Relaxed structures from a DFT study of Li on Pt's site at the intrinsic stacking fault on (111) in Pt (Fm-3m)

They can include metastable forms and reference structures, such as a clean host or a free molecule. Learned potentials proposed many of the starting structures, and made any amorphous part.

A guest at one site (LiPt131), relaxed in r2SCAN:
132
Lattice="8.3613 -4.8274 0 0 9.6548 0 0 0 25.1164" pbc="T T T"
Pt 5.576 -3.22 2.238
Pt 4.181 -0.805 2.244
Pt 6.97 -0.805 2.238
Pt 5.572 1.608 2.238
Pt 1.394 4.023 2.244
Pt 4.179 4.022 2.238
Pt 6.968 4.023 2.244
Pt 0 6.439 2.238
Pt 2.787 6.439 2.238
Pt 1.394 -0.802 2.252
Pt 0.002 1.608 2.252
Pt 2.785 1.608 2.252
Pt 6.972 -4.023 4.529
Pt 2.785 -1.606 4.529
Pt 5.571 -1.607 4.513
Pt 4.177 0.804 4.529
Pt 6.968 0.805 4.516
Pt 0.002 3.215 4.529
Pt 2.785 3.215 4.529
Pt 5.577 3.22 4.513
Pt 1.394 5.628 4.513
Pt 4.181 5.632 4.516
Pt 0.002 8.049 4.529
Pt 1.394 0.805 4.553
Pt 4.183 -2.413 6.794
Pt 6.966 -2.413 6.79
Pt 0.002 0.001 6.837
Pt 2.785 0.001 6.837
Pt 5.575 -0.002 6.794
Pt 1.394 2.411 6.837
Pt 4.182 2.415 6.79
Pt 6.965 2.414 6.794
Pt 0.001 4.829 6.794
Pt 2.786 4.829 6.794
Pt 5.573 4.825 6.794
Pt 1.394 7.239 6.79
Pt 1.394 -0.776 9.125
Pt 4.194 -0.812 9.072
Pt 6.989 -0.814 9.062
Pt 0.024 1.595 9.125
Pt 2.763 1.595 9.125
Pt 5.555 1.596 9.062
Pt 8.359 1.632 9.062
Pt 1.394 4.038 9.072
Pt 4.159 4.013 9.062
Pt 6.955 4.015 9.072
Pt 5.593 6.423 9.062
Pt 2.789 6.46 9.062
Pt 5.582 -1.614 11.349
Pt 6.968 0.805 11.343
Pt 5.567 3.214 11.349
Pt 1.394 5.641 11.349
Pt 4.181 5.632 11.343
Pt 7.01 -4.03 11.359
Pt 2.772 -1.569 11.359
Li 1.394 0.805 11.395
Pt 4.138 0.798 11.359
Pt 0.027 3.185 11.359
Pt 2.76 3.185 11.359
Pt 0.015 8.086 11.359
Pt 1.394 -0.803 13.637
Pt 0.001 1.608 13.637
Pt 2.786 1.608 13.637
Pt 4.183 -0.806 13.67
Pt 6.977 -0.806 13.671
Pt 5.568 1.601 13.671
Pt 8.358 1.618 13.671
Pt 1.394 4.025 13.67
Pt 4.171 4.022 13.671
Pt 6.966 4.022 13.67
Pt 2.791 6.445 13.671
Pt 5.58 6.429 13.671
Pt 1.394 0.805 15.939
Pt 2.788 -1.604 15.971
Pt 5.578 -1.611 15.97
Pt 4.177 0.801 15.971
Pt 6.968 0.805 15.976
Pt 0.005 3.217 15.971
Pt 2.782 3.217 15.971
Pt 5.57 3.216 15.97
Pt 8.36 3.223 15.971
Pt 1.394 5.637 15.97
Pt 4.181 5.632 15.976
Pt 6.971 5.629 15.971
Pt 4.182 -2.414 18.244
Pt 6.969 -2.414 18.241
Pt 0.002 0.001 18.236
Pt 2.785 0.001 18.236
Pt 5.575 -0.002 18.244
Pt 1.394 2.411 18.236
Pt 4.179 2.413 18.241
Pt 6.966 2.414 18.244
Pt 0.001 4.829 18.244
Pt 2.786 4.829 18.244
Pt 5.573 4.826 18.244
Pt 1.394 7.242 18.241
Pt 5.576 -3.219 20.518
Pt 1.394 -0.804 20.516
Pt 4.181 -0.804 20.519
Pt 6.969 -0.806 20.518
Pt 0.001 1.609 20.516
Pt 2.786 1.609 20.516
Pt 5.573 1.609 20.518
Pt 1.394 4.023 20.519
Pt 4.18 4.022 20.518
Pt 6.968 4.023 20.519
Pt 0 6.438 20.518
Pt 2.787 6.438 20.518
Pt 6.969 -4.024 22.8
Pt 2.787 -1.608 22.8
Pt 5.575 -1.61 22.798
Pt 1.394 0.805 22.803
Pt 4.179 0.804 22.8
Pt 6.968 0.805 22.797
Pt 0.001 3.218 22.8
Pt 2.786 3.218 22.8
Pt 5.573 3.218 22.798
Pt 1.394 5.633 22.798
Pt 4.181 5.632 22.797
Pt 0 8.047 22.8
Pt 4.181 -2.414 25.077
Pt 6.969 -2.414 25.078
Pt 0 0 25.086
Pt 2.787 0 25.086
Pt 5.574 0 25.077
Pt 1.394 2.414 25.086
Pt 4.179 2.413 25.078
Pt 6.967 2.414 25.077
Pt 0 4.828 25.077
Pt 2.787 4.828 25.077
Pt 5.574 4.827 25.077
Pt 1.394 7.243 25.078

A guest at one site (LiPt131), relaxed in r2SCAN:
132
Lattice="8.3613 -4.8274 0 0 9.6548 0 0 0 25.1164" pbc="T T T"
Pt 5.574 -3.218 2.241
Pt 1.395 -0.802 2.25
Pt 4.179 -0.802 2.25
Pt 6.964 -0.802 2.236
Pt 0.003 1.609 2.25
Pt 5.571 1.609 2.25
Pt 1.395 4.02 2.25
Pt 4.179 4.02 2.25
Pt 6.971 4.025 2.236
Pt 0 6.437 2.241
Pt 2.787 6.432 2.236
Pt 2.787 1.609 2.272
Pt 5.577 -1.61 4.523
Pt 8.357 -1.607 4.517
Pt 6.97 0.803 4.523
Pt 5.578 3.221 4.517
Pt 8.359 3.218 4.523
Pt 1.394 5.635 4.523
Pt 4.18 5.635 4.523
Pt 6.966 5.63 4.523
Pt 2.787 8.041 4.517
Pt 1.395 0.805 4.558
Pt 4.18 0.805 4.558
Pt 2.787 3.217 4.558
Pt 4.183 -2.385 6.8
Pt 6.991 -2.43 6.8
Pt 2.787 0.033 6.848
Pt 5.587 -0.008 6.804
Pt 1.422 2.397 6.848
Pt 4.152 2.397 6.848
Pt 6.944 2.397 6.8
Pt 0.026 4.815 6.8
Pt 2.787 4.842 6.804
Pt 5.548 4.815 6.8
Pt 8.348 4.82 6.804
Pt 1.391 7.269 6.8
Pt 5.574 -3.218 9.046
Pt 0 6.437 9.046
Pt 1.412 -0.765 9.059
Pt 4.162 -0.765 9.059
Pt 6.975 -0.809 9.051
Pt 0.044 1.605 9.059
Li 2.787 1.609 9.098
Pt 5.53 1.605 9.059
Pt 1.419 3.987 9.059
Pt 4.155 3.987 9.059
Pt 6.96 4.019 9.051
Pt 2.787 6.445 9.051
Pt 6.979 -4.012 11.336
Pt 5.559 -1.605 11.336
Pt 8.359 -1.608 11.343
Pt 1.402 0.81 11.316
Pt 4.172 0.81 11.316
Pt 6.956 0.816 11.336
Pt 2.787 3.208 11.316
Pt 5.576 3.22 11.343
Pt 1.39 5.616 11.336
Pt 4.184 5.616 11.336
Pt 2.787 8.043 11.343
Pt 0.015 8.05 11.336
Pt 2.787 1.609 13.65
Pt 5.574 -3.218 13.67
Pt 1.395 -0.806 13.676
Pt 4.18 -0.806 13.676
Pt 6.966 -0.804 13.667
Pt -0.001 1.611 13.676
Pt 5.575 1.611 13.676
Pt 1.392 4.023 13.676
Pt 4.182 4.023 13.676
Pt 6.969 4.024 13.667
Pt 0 6.437 13.67
Pt 2.787 6.435 13.667
Pt 6.971 -4.021 15.973
Pt 5.571 -1.607 15.973
Pt 8.358 -1.607 15.979
Pt 1.398 0.807 15.973
Pt 4.177 0.807 15.973
Pt 6.965 0.806 15.973
Pt 2.787 3.214 15.973
Pt 5.578 3.22 15.979
Pt 1.393 5.628 15.973
Pt 4.181 5.628 15.973
Pt 0.003 8.047 15.973
Pt 2.787 8.041 15.979
Pt 4.181 -2.414 18.245
Pt 6.967 -2.413 18.245
Pt 0 0 18.246
Pt 2.787 0 18.246
Pt 5.574 0 18.246
Pt 1.394 2.414 18.246
Pt 4.18 2.414 18.246
Pt 6.968 2.414 18.245
Pt 0 4.828 18.245
Pt 2.787 4.827 18.246
Pt 5.575 4.828 18.245
Pt 1.394 7.241 18.245
Pt 5.574 -3.218 20.517
Pt 1.393 -0.803 20.523
Pt 4.181 -0.803 20.523
Pt 6.969 -0.805 20.52
Pt 0.001 1.608 20.523
Pt 2.787 1.609 20.526
Pt 5.573 1.608 20.523
Pt 1.395 4.022 20.523
Pt 4.179 4.022 20.523
Pt 6.966 4.022 20.52
Pt 0 6.437 20.517
Pt 2.787 6.438 20.52
Pt 2.787 -1.608 22.801
Pt 5.575 -1.609 22.799
Pt 1.393 0.804 22.81
Pt 4.181 0.804 22.81
Pt 6.968 0.804 22.799
Pt 0.001 3.218 22.801
Pt 2.787 3.219 22.81
Pt 5.573 3.218 22.801
Pt 8.36 3.218 22.799
Pt 1.394 5.633 22.799
Pt 4.18 5.633 22.799
Pt 6.967 5.631 22.799
Pt 4.181 -2.412 25.078
Pt 6.969 -2.415 25.078
Pt 2.787 0.002 25.09
Pt 5.575 0 25.084
Pt 1.395 2.413 25.09
Pt 4.179 2.413 25.09
Pt 6.966 2.412 25.078
Pt 0.002 4.827 25.078
Pt 2.787 4.828 25.084
Pt 5.572 4.827 25.078
Pt 8.36 4.827 25.084
Pt 1.393 7.243 25.078

A guest at one site (LiPt131), relaxed in r2SCAN:
132
Lattice="8.3613 -4.8274 0 0 9.6548 0 0 0 25.1164" pbc="T T T"
Pt 5.567 -3.214 2.239
Pt 4.181 -0.805 2.247
Pt 6.968 -0.804 2.247
Pt 2.794 1.613 2.239
Pt 5.573 1.609 2.247
Pt 1.393 4.024 2.247
Pt 4.18 4.022 2.247
Pt 0 6.428 2.239
Pt 2.788 6.436 2.247
Pt 1.392 -0.804 2.276
Pt 0 1.608 2.276
Pt 6.969 4.024 2.276
Pt 2.798 -1.615 4.531
Pt 5.596 -1.619 4.531
Pt 4.161 0.79 4.531
Pt 6.965 0.828 4.531
Pt 0 3.231 4.531
Pt 2.765 3.209 4.531
Pt 5.563 3.212 4.531
Pt 4.2 5.618 4.531
Pt 1.396 5.656 4.531
Pt 6.993 -4.037 4.565
Pt 1.368 0.79 4.565
Pt 0 8.075 4.565
Pt 6.991 -2.454 6.789
Pt 4.18 -2.413 6.79
Li 0 0 6.787
Pt 2.74 0.001 6.789
Pt 5.574 0 6.791
Pt 1.371 2.373 6.789
Pt 4.182 2.414 6.79
Pt 6.992 2.454 6.789
Pt 0 4.826 6.79
Pt 2.787 4.827 6.791
Pt 5.621 4.828 6.789
Pt 1.37 7.281 6.789
Pt 5.563 -3.212 9.042
Pt 1.366 -0.789 9.004
Pt 4.16 -0.789 9.043
Pt 6.965 -0.83 9.043
Pt 0 1.577 9.004
Pt 2.799 1.616 9.042
Pt 5.598 1.62 9.043
Pt 1.396 3.997 9.043
Pt 4.202 4.038 9.043
Pt 6.995 4.039 9.004
Pt 0 6.423 9.042
Pt 2.763 6.447 9.043
Pt 6.972 -4.025 11.315
Pt 5.585 -1.61 11.347
Pt 1.389 0.802 11.315
Pt 4.174 0.796 11.347
Pt 6.964 0.814 11.347
Pt 2.777 3.217 11.347
Pt 1.398 5.642 11.347
Pt 4.187 5.624 11.347
Pt 0 8.05 11.315
Pt 2.808 -1.621 11.354
Pt 0 3.243 11.354
Pt 5.553 3.206 11.354
Pt 5.577 -3.22 13.675
Pt 1.392 -0.804 13.663
Pt 4.181 -0.806 13.684
Pt 6.969 -0.804 13.684
Pt 0 1.607 13.663
Pt 2.784 1.608 13.675
Pt 5.573 1.609 13.684
Pt 1.393 4.024 13.684
Pt 4.18 4.022 13.684
Pt 6.97 4.024 13.663
Pt 0 6.44 13.675
Pt 2.788 6.437 13.684
Pt 6.968 -4.023 15.975
Pt 2.782 -1.606 15.979
Pt 5.572 -1.609 15.982
Pt 1.393 0.804 15.975
Pt 4.181 0.807 15.982
Pt 6.969 0.803 15.982
Pt 0 3.213 15.979
Pt 2.789 3.218 15.982
Pt 5.579 3.221 15.979
Pt 1.392 5.63 15.982
Pt 4.18 5.634 15.982
Pt 0 8.046 15.975
Pt 4.18 -2.413 18.249
Pt 0 0 18.248
Pt 5.574 0 18.25
Pt 4.181 2.414 18.249
Pt 0 4.827 18.249
Pt 2.787 4.827 18.25
Pt 6.968 -2.415 18.25
Pt 2.786 0 18.25
Pt 1.393 2.412 18.25
Pt 6.969 2.415 18.25
Pt 5.576 4.827 18.25
Pt 1.393 7.242 18.25
Pt 5.575 -3.219 20.524
Pt 1.393 -0.804 20.53
Pt 4.181 -0.805 20.523
Pt 6.968 -0.804 20.523
Pt 0 1.609 20.53
Pt 2.787 1.609 20.524
Pt 5.574 1.61 20.523
Pt 1.393 4.023 20.523
Pt 4.181 4.022 20.523
Pt 6.968 4.023 20.53
Pt 0 6.437 20.524
Pt 2.788 6.437 20.523
Pt 6.969 -4.023 22.811
Pt 2.788 -1.61 22.808
Pt 5.576 -1.609 22.802
Pt 1.393 0.804 22.811
Pt 4.18 0.803 22.802
Pt 6.967 0.806 22.802
Pt 0 3.219 22.808
Pt 2.785 3.218 22.802
Pt 5.573 3.218 22.808
Pt 1.394 5.633 22.802
Pt 4.182 5.631 22.802
Pt 0 8.047 22.811
Pt 4.177 -2.412 25.077
Pt 6.969 -2.417 25.089
Pt 0 0 25.106
Pt 2.784 0 25.089
Pt 5.574 0 25.082
Pt 1.392 2.411 25.089
Pt 4.184 2.416 25.077
Pt 6.97 2.417 25.089
Pt 0 4.824 25.077
Pt 2.787 4.827 25.082
Pt 5.578 4.828 25.089
Pt 1.392 7.244 25.089

A guest at one site (LiPt131), relaxed in r2SCAN:
132
Lattice="8.3613 -4.8274 0 0 9.6548 0 0 0 25.1164" pbc="T T T"
Pt 2.787 0.028 0.012
Pt 1.418 2.4 0.012
Pt 4.156 2.4 0.012
Pt 5.574 -3.218 2.239
Pt 1.416 -0.766 2.239
Pt 4.158 -0.766 2.239
Pt 6.967 -0.804 2.238
Pt 0.045 1.609 2.239
Li 2.787 1.609 2.238
Pt 5.529 1.609 2.239
Pt 1.416 3.984 2.239
Pt 4.158 3.984 2.239
Pt 6.968 4.023 2.238
Pt 0 6.437 2.239
Pt 2.787 6.436 2.238
Pt 6.987 -4.008 4.503
Pt 5.552 -1.599 4.503
Pt 8.35 -1.603 4.501
Pt 1.418 0.819 4.466
Pt 4.156 0.819 4.466
Pt 6.948 0.819 4.503
Pt 2.787 3.19 4.466
Pt 5.585 3.225 4.501
Pt 1.391 5.608 4.503
Pt 4.183 5.608 4.503
Pt 2.787 8.033 4.501
Pt 0.022 8.055 4.503
Pt 6.967 -2.413 6.78
Pt 2.787 0.002 6.752
Pt 5.58 -0.003 6.787
Pt 8.36 0 6.78
Pt 1.395 2.413 6.752
Pt 4.179 2.413 6.752
Pt 6.969 2.415 6.78
Pt 2.787 4.834 6.787
Pt 5.576 4.828 6.78
Pt 8.356 4.824 6.787
Pt 1.394 7.24 6.78
Pt 4.18 7.24 6.78
Pt 1.395 -0.801 9.045
Pt 4.179 -0.801 9.045
Pt 0.004 1.609 9.045
Pt 2.787 1.609 9.03
Pt 5.57 1.609 9.045
Pt 1.396 4.02 9.045
Pt 4.178 4.02 9.045
Pt 5.574 -3.218 9.051
Pt 6.972 -0.807 9.056
Pt 6.964 4.02 9.056
Pt 0 6.437 9.051
Pt 2.787 6.441 9.056
Pt 2.787 -1.61 11.35
Pt 1.394 0.805 11.347
Pt 4.181 0.805 11.347
Pt -0.001 3.219 11.35
Pt 2.787 3.218 11.347
Pt 5.575 3.219 11.35
Pt 6.968 -4.023 11.353
Pt 5.574 -1.609 11.353
Pt 6.968 0.805 11.353
Pt 1.393 5.632 11.353
Pt 4.181 5.632 11.353
Pt 0 8.046 11.353
Pt 5.574 -3.218 13.684
Pt 1.394 -0.803 13.684
Pt 4.18 -0.803 13.684
Pt 6.967 -0.804 13.684
Pt 0.001 1.609 13.684
Pt 2.787 1.609 13.683
Pt 5.573 1.609 13.684
Pt 1.394 4.022 13.684
Pt 4.18 4.022 13.684
Pt 6.968 4.023 13.684
Pt 0 6.437 13.684
Pt 2.787 6.436 13.684
Pt 6.969 -4.022 15.984
Pt 2.787 -1.609 15.985
Pt 5.573 -1.608 15.984
Pt 1.395 0.805 15.991
Pt 4.18 0.805 15.991
Pt 6.966 0.805 15.984
Pt 0 3.218 15.985
Pt 2.787 3.217 15.991
Pt 5.574 3.218 15.985
Pt 1.394 5.631 15.984
Pt 4.18 5.631 15.984
Pt 0.001 8.047 15.984
Pt 4.181 -2.412 18.253
Pt 6.969 -2.415 18.253
Pt 2.787 0.001 18.261
Pt 5.575 -0.001 18.257
Pt 1.395 2.413 18.261
Pt 4.179 2.413 18.261
Pt 6.967 2.412 18.253
Pt 0.002 4.827 18.253
Pt 2.787 4.829 18.257
Pt 5.573 4.827 18.253
Pt 8.36 4.827 18.257
Pt 1.393 7.243 18.253
Pt 5.574 -3.218 20.528
Pt 1.396 -0.802 20.534
Pt 4.179 -0.802 20.534
Pt 6.964 -0.802 20.523
Pt 0.004 1.609 20.534
Pt 5.571 1.609 20.534
Pt 1.395 4.02 20.534
Pt 4.179 4.02 20.534
Pt 6.971 4.025 20.523
Pt 0 6.437 20.528
Pt 2.787 6.432 20.523
Pt 2.787 1.609 20.552
Pt 6.967 -4.023 22.81
Pt 5.575 -1.609 22.81
Pt 8.355 -1.605 22.802
Pt 1.395 0.805 22.839
Pt 4.179 0.805 22.839
Pt 6.968 0.804 22.81
Pt 2.787 3.217 22.839
Pt 5.581 3.222 22.802
Pt 1.394 5.633 22.81
Pt 4.181 5.633 22.81
Pt -0.001 8.045 22.81
Pt 2.787 8.038 22.802
Pt 4.183 -2.39 25.091
Pt 6.987 -2.428 25.091
Pt 5.585 -0.006 25.092
Pt 6.948 2.399 25.091
Pt 0.022 4.818 25.091
Pt 2.787 4.84 25.092
Pt 5.552 4.818 25.091
Pt 8.351 4.821 25.092
Pt 1.391 7.265 25.091

A guest at one site (LiPt131), relaxed in r2SCAN:
132
Lattice="8.3613 -4.8274 0 0 9.6548 0 0 0 25.1164" pbc="T T T"
Pt 5.564 -3.212 2.224
Pt 1.369 -0.79 2.189
Pt 4.162 -0.791 2.225
Pt 6.965 -0.828 2.225
Pt 0 1.581 2.189
Pt 2.797 1.615 2.224
Pt 5.596 1.619 2.225
Pt 1.396 3.999 2.225
Pt 4.2 4.037 2.225
Pt 6.992 4.037 2.189
Pt 0 6.425 2.224
Pt 2.766 6.446 2.225
Pt 6.969 -4.024 4.479
Pt 2.793 -1.612 4.515
Pt 5.573 -1.609 4.507
Pt 1.392 0.804 4.479
Pt 4.182 0.806 4.507
Pt 6.968 0.803 4.507
Pt 0 3.225 4.515
Pt 2.789 3.219 4.507
Pt 5.569 3.215 4.515
Pt 1.393 5.63 4.507
Pt 4.18 5.633 4.507
Pt 0 8.047 4.479
Pt 4.185 -2.416 6.789
Pt 6.97 -2.416 6.778
Pt 0 0 6.761
Pt 2.784 -0.001 6.778
Pt 5.574 0 6.784
Pt 1.391 2.411 6.778
Pt 4.177 2.411 6.789
Pt 6.969 2.417 6.778
Pt 0 4.832 6.789
Pt 2.787 4.827 6.784
Pt 5.578 4.827 6.778
Pt 1.392 7.244 6.778
Pt 5.575 -3.218 9.049
Pt 1.393 -0.804 9.046
Pt 0 1.608 9.046
Pt 2.787 1.609 9.049
Pt 6.969 4.023 9.046
Pt 0 6.437 9.049
Pt 4.18 -0.804 9.053
Pt 6.967 -0.806 9.053
Pt 5.575 1.609 9.053
Pt 1.394 4.022 9.053
Pt 4.182 4.024 9.053
Pt 2.786 6.437 9.053
Pt 6.969 -4.023 11.35
Pt 1.393 0.804 11.35
Pt 0 8.047 11.35
Pt 2.788 -1.61 11.355
Pt 5.575 -1.61 11.354
Pt 4.18 0.804 11.354
Pt 6.968 0.806 11.354
Pt 0 3.22 11.355
Pt 2.786 3.218 11.354
Pt 5.573 3.218 11.355
Pt 1.394 5.633 11.354
Pt 4.182 5.631 11.354
Pt 5.573 -3.218 13.684
Pt 1.393 -0.804 13.69
Pt 4.18 -0.804 13.686
Pt 6.968 -0.806 13.686
Pt 0 1.608 13.69
Pt 2.788 1.61 13.684
Pt 5.575 1.61 13.686
Pt 1.394 4.021 13.686
Pt 4.182 4.024 13.686
Pt 6.969 4.023 13.69
Pt 0 6.435 13.684
Pt 2.786 6.437 13.686
Pt 6.969 -4.023 15.994
Pt 2.787 -1.609 15.991
Pt 5.575 -1.609 15.986
Pt 1.393 0.804 15.994
Pt 4.18 0.804 15.986
Pt 6.967 0.806 15.986
Pt 0 3.218 15.991
Pt 2.786 3.218 15.986
Pt 5.575 3.218 15.991
Pt 1.394 5.633 15.986
Pt 4.182 5.631 15.986
Pt 0 8.047 15.994
Pt 4.177 -2.411 18.251
Pt 6.969 -2.417 18.262
Pt 0 0 18.279
Pt 2.784 0.001 18.262
Pt 5.574 0 18.256
Pt 1.392 2.41 18.262
Pt 4.185 2.416 18.251
Pt 6.97 2.416 18.262
Pt 0 4.823 18.251
Pt 2.787 4.827 18.256
Pt 5.578 4.828 18.262
Pt 1.391 7.244 18.262
Pt 5.569 -3.215 20.525
Pt 4.182 -0.806 20.533
Pt 6.968 -0.803 20.533
Pt 2.793 1.612 20.525
Pt 5.573 1.609 20.533
Pt 1.393 4.024 20.533
Pt 4.18 4.022 20.533
Pt 0 6.43 20.525
Pt 2.789 6.436 20.533
Pt 1.392 -0.804 20.561
Pt 0 1.608 20.561
Pt 6.969 4.024 20.561
Pt 2.797 -1.615 22.816
Pt 5.596 -1.619 22.815
Pt 4.162 0.791 22.815
Pt 6.965 0.828 22.815
Pt 0 3.23 22.816
Pt 2.766 3.209 22.815
Pt 5.564 3.212 22.816
Pt 4.2 5.618 22.815
Pt 1.396 5.655 22.815
Pt 6.992 -4.037 22.851
Pt 1.369 0.79 22.851
Pt 0 8.074 22.851
Pt 6.99 -2.453 25.078
Pt 4.181 -2.414 25.078
Li 0 0 25.078
Pt 2.742 0 25.078
Pt 5.574 0 25.078
Pt 1.371 2.375 25.078
Pt 4.181 2.414 25.078
Pt 6.99 2.453 25.078
Pt 0 4.827 25.078
Pt 2.787 4.827 25.078
Pt 5.619 4.827 25.078
Pt 1.371 7.28 25.078
